Relaxed structures: KTaO3/BiAl0.5Sc0.5O3 on GdScO3(001)

Each layer is strained to the substrate's lattice, and an alloy is one ordered cell. In a superlattice, the layers' middles were held while the interfaces relaxed.

Bulk BiAl0.5Sc0.5O3, strained in its (001) plane, started from a⁻a⁻c⁺ tilts (BiAl0.5Sc0.5O3), relaxed in r2SCAN:
{"group": "P2_1/c", "cell": {"a": 5.601, "b": 5.601, "c": 9.507, "beta": 125.73}, "sites": [["Al", "2a", 0, 0, 0], ["Bi", "4e", 0.2465, 0.042, 0.7414], ["O", "4e", 0.1482, 0.0213, 0.2385], ["O", "4e", 0.2239, 0.7086, 0.0397], ["O", "4e", 0.3295, 0.1989, 0.0506], ["Sc", "2d", 0.5, 0, 0.5]]}

Bulk BiAl0.5Sc0.5O3, strained in its (001) plane, started from a⁻a⁻c⁻ tilts (BiAl0.5Sc0.5O3), relaxed in r2SCAN:
{"group": "P-1", "cell": {"a": 5.492, "b": 5.492, "c": 5.601, "alpha": 61.31, "beta": 61.3, "gamma": 61.32}, "sites": [["Al", "1a", 0, 0, 0], ["Bi", "2i", 0.2254, 0.2259, 0.2214], ["O", "2i", 0.1646, 0.7871, 0.3121], ["O", "2i", 0.2137, 0.6893, 0.8329], ["O", "2i", 0.3105, 0.1645, 0.7942], ["Sc", "1h", 0.5, 0.5, 0.5]]}

A superlattice of the two layers (6 Al, 11 Bi, 13 K, 72 O, 5 Sc and 13 Ta atoms), relaxed in r2SCAN:
120
Lattice="5.601 0 0 0 5.601 0 -0.0021 -0.899 47.5649" pbc="T T T"
O 4.279 4.113 0.192
O 4.259 1.333 0.262
Bi 5.542 2.397 1.753
O 0.345 0.102 1.867
O 2.523 2.561 2.007
Bi 2.69 0.212 2.056
O 4.364 1.545 3.549
O 3.829 4.322 3.711
Al 2.836 2.658 3.89
Sc 5.571 5.459 3.915
O 1.786 1.03 4.025
O 1.329 3.839 4.265
Bi 2.784 5.07 5.659
O 3.209 2.761 5.763
O 5.191 5.179 5.971
Bi 0.001 2.851 6.063
O 1.468 4.082 7.459
O 1.056 1.294 7.651
Sc 2.8 2.474 7.84
Al -0.001 5.274 7.84
O 4.543 3.653 8.029
O 4.132 0.865 8.221
Bi 5.599 2.103 9.609
O 0.408 5.374 9.702
O 2.391 2.21 9.898
Bi 2.801 -0.12 9.991
O 4.268 1.118 11.379
O 3.856 3.931 11.571
Al 2.799 2.31 11.76
Sc 5.6 5.111 11.76
O 1.742 0.689 11.949
O 1.331 3.502 12.141
Bi 2.798 4.74 13.529
O 3.208 2.41 13.622
O 5.191 4.847 13.818
Bi 0 2.517 13.911
O 1.476 3.766 15.295
O 1.017 0.995 15.484
Sc 2.803 2.143 15.656
Al 5.579 4.954 15.668
O 4.568 3.291 15.865
O 4.068 0.487 16.052
Bi 0.015 1.811 17.461
O 0.4 5.059 17.492
O 2.435 1.858 17.695
Bi 2.747 5.228 17.846
O 4.164 0.681 19.321
Sc 0.022 4.832 19.546
O 4.121 3.264 19.592
O 1.562 0.508 19.673
Al 2.71 2.002 19.652
O 1.267 3.155 19.724
Bi 5.394 2.335 21.17
O 2.946 1.941 21.581
O 5.477 4.506 21.642
K 2.758 4.768 21.56
O 1.383 0.486 23.518
Ta 2.776 1.954 23.534
O 1.382 3.278 23.546
O 4.173 0.469 23.604
O 4.212 3.258 23.64
Ta 5.571 4.773 23.63
O 2.765 1.883 25.576
K 5.587 1.917 25.58
O 0.018 4.694 25.583
K 2.787 4.706 25.583
O 1.391 0.493 27.584
O 4.195 0.494 27.565
Ta 2.789 1.903 27.552
O 1.39 3.298 27.58
O 4.194 3.299 27.562
Ta 5.593 4.705 27.596
O 2.8 1.899 29.567
K 5.595 1.901 29.57
K 2.795 4.701 29.57
O 5.591 4.697 29.569
O 1.398 0.502 31.561
O 4.198 0.501 31.563
Ta 2.798 1.901 31.562
O 1.399 3.302 31.561
O 4.199 3.301 31.563
Ta 5.599 4.702 31.562
O 2.797 1.902 33.562
K 5.599 1.901 33.562
O -0.001 4.702 33.562
K 2.799 4.702 33.562
O 1.398 0.502 35.563
O 4.198 0.501 35.562
Ta 2.798 1.901 35.563
O 1.399 3.302 35.563
O 4.199 3.301 35.562
Ta -0.002 4.702 35.563
K -0.002 1.901 37.563
O 2.799 1.901 37.563
K 2.798 4.702 37.563
O 5.598 4.702 37.563
Ta 2.799 1.895 39.532
O 1.404 0.498 39.569
O 4.196 0.498 39.578
O 1.404 3.29 39.569
O 4.196 3.29 39.578
Ta 0.001 4.696 39.615
K 0.001 1.889 41.58
O 2.787 1.885 41.583
O 0.015 4.688 41.576
K 2.801 4.69 41.581
Ta 2.805 1.889 43.512
O 1.409 0.482 43.623
O 4.203 0.483 43.577
O 1.409 3.276 43.622
O 4.201 3.278 43.569
Ta 5.597 4.685 43.688
O 2.886 1.875 45.601
K 5.597 1.868 45.582
K 2.808 4.721 45.607
O 5.542 4.658 45.613
O 1.368 0.518 47.519
Ta 2.752 1.977 47.493
O 1.438 3.332 47.538
Al 0.034 4.613 47.504
